Relaxed crystal structures

CaScGe (P4/nmm), relaxed in r2SCAN:
{"group": "P4/nmm", "origin": 2, "cell": {"a": 4.432, "c": 7.6}, "sites": [["Ca", "2c", 0.25, 0.25, 0.6442], ["Sc", "2a", 0.75, 0.25, 0], ["Ge", "2c", 0.25, 0.25, 0.234]]}

Ca5La5Ge6 (Amm2), relaxed in r2SCAN:
{"group": "Amm2", "cell": {"a": 6.721, "b": 15.39, "c": 9.043}, "sites": [["Ca", "8f", 0.2484, 0.3374, 0], ["Ca", "2a", 0, 0, 0.2727], ["La", "4d", 0, 0.1399, 0.8626], ["La", "2b", 0.5, 0, 0.7321], ["La", "4e", 0.5, 0.1378, 0.1431], ["Ge", "2a", 0, 0, 0.6259], ["Ge", "4d", 0, 0.3122, 0.6877], ["Ge", "2b", 0.5, 0, 0.3831], ["Ge", "4e", 0.5, 0.3113, 0.3175]]}

Ca4Y6ZnGe6 (P-31m), relaxed in r2SCAN:
{"group": "P-31m", "cell": {"a": 8.66, "c": 6.564}, "sites": [["Ca", "2c", "1/3", "2/3", 0], ["Ca", "2d", "1/3", "2/3", 0.5], ["Y", "6k", 0.2655, 0, 0.2657], ["Ge", "6k", 0.6204, 0, 0.2543], ["Zn", "1a", 0, 0, 0]]}

Ca3Y7Ge6 (P312), relaxed in r2SCAN:
{"group": "P312", "cell": {"a": 8.551, "c": 6.493}, "sites": [["Y", "1c", "1/3", "2/3", 0], ["Ca", "1d", "1/3", "2/3", 0.5], ["Ca", "1e", "2/3", "1/3", 0], ["Ca", "1f", "2/3", "1/3", 0.5], ["Y", "6l", 0.2531, 0.0013, 0.2442], ["Ge", "6l", 0.6108, 0.9957, 0.2441]]}

Ca16Y24ZnGe23 (Amm2), relaxed in r2SCAN:
{"group": "Amm2", "cell": {"a": 14.921, "b": 12.923, "c": 17.188}, "sites": [["Ca", "8f", 0.3333, 0.1252, 0.0008], ["Ca", "8f", 0.333, 0.125, 0.5], ["Ca", "8f", 0.1695, 0.1258, 0.2496], ["Ca", "8f", 0.1664, 0.1252, 0.7503], ["Y", "2a", 0, 0, 0.1258], ["Y", "2a", 0, 0, 0.6279], ["Y", "2b", 0.5, 0, 0.3814], ["Y", "2b", 0.5, 0, 0.8814], ["Y", "4c", 0.1323, 0, 0.9346], ["Y", "4c", 0.1284, 0, 0.439], ["Y", "4c", 0.3701, 0, 0.1852], ["Y", "4c", 0.3698, 0, 0.6852], ["Y", "4d", 0, 0.2459, 0.8721], ["Y", "4e", 0.5, 0.2507, 0.1194], ["Y", "8f", 0.1287, 0.2518, 0.0644], ["Y", "8f", 0.3696, 0.2507, 0.3157], ["Zn", "2a", 0, 0, 0.3071], ["Ge", "2a", 0, 0, 0.8105], ["Ge", "2b", 0.5, 0, 0.5601], ["Ge", "2b", 0.5, 0, 0.0603], ["Ge", "4c", 0.3104, 0, 0.8455], ["Ge", "4c", 0.3097, 0, 0.3456], ["Ge", "4c", 0.1908, 0, 0.0951], ["Ge", "4c", 0.1917, 0, 0.5967], ["Ge", "4d", 0, 0.2573, 0.6932], ["Ge", "4e", 0.5, 0.2499, 0.9406], ["Ge", "8f", 0.3099, 0.2509, 0.155], ["Ge", "8f", 0.1912, 0.2506, 0.4046]]}

CaZrGe (P4/nmm), relaxed in PBEsol:
{"group": "P4/nmm", "origin": 2, "cell": {"a": 4.3, "c": 7.757}, "sites": [["Ca", "2c", 0.25, 0.25, 0.6463], ["Zr", "2a", 0.75, 0.25, 0], ["Ge", "2c", 0.25, 0.25, 0.2384]]}

Ca12Y18ZnGe18 (R-3m), relaxed in r2SCAN:
{"group": "R-3m", "cell": {"a": 14.931, "c": 19.484}, "sites": [["Ca", "18f", 0.3305, 0, 0], ["Ca", "18g", 0.3334, 0, 0.5], ["Y", "18h", 0.0881, 0.9119, 0.0916], ["Y", "18h", 0.9132, 0.0868, 0.2533], ["Y", "18h", 0.0877, 0.9123, 0.4173], ["Ge", "18h", 0.207, 0.793, 0.0837], ["Ge", "18h", 0.7938, 0.2062, 0.2471], ["Ge", "18h", 0.2067, 0.7933, 0.4151], ["Zn", "3a", 0, 0, 0]]}

Ca8GaGe3 (Pm-3m), relaxed in PBEsol:
{"group": "Pm-3m", "cell": {"a": 7.149}, "sites": [["Ca", "8g", 0.2512, 0.2512, 0.2512], ["Ga", "1a", 0, 0, 0], ["Ge", "3c", 0, 0.5, 0.5]]}

Ca2Sc3Ge3 (P63/mcm), relaxed in r2SCAN:
{"group": "P6_3/mcm", "cell": {"a": 8.232, "c": 6.246}, "sites": [["Ca", "4d", "1/3", "2/3", 0], ["Sc", "6g", 0.2555, 0, 0.25], ["Ge", "6g", 0.6259, 0, 0.25]]}
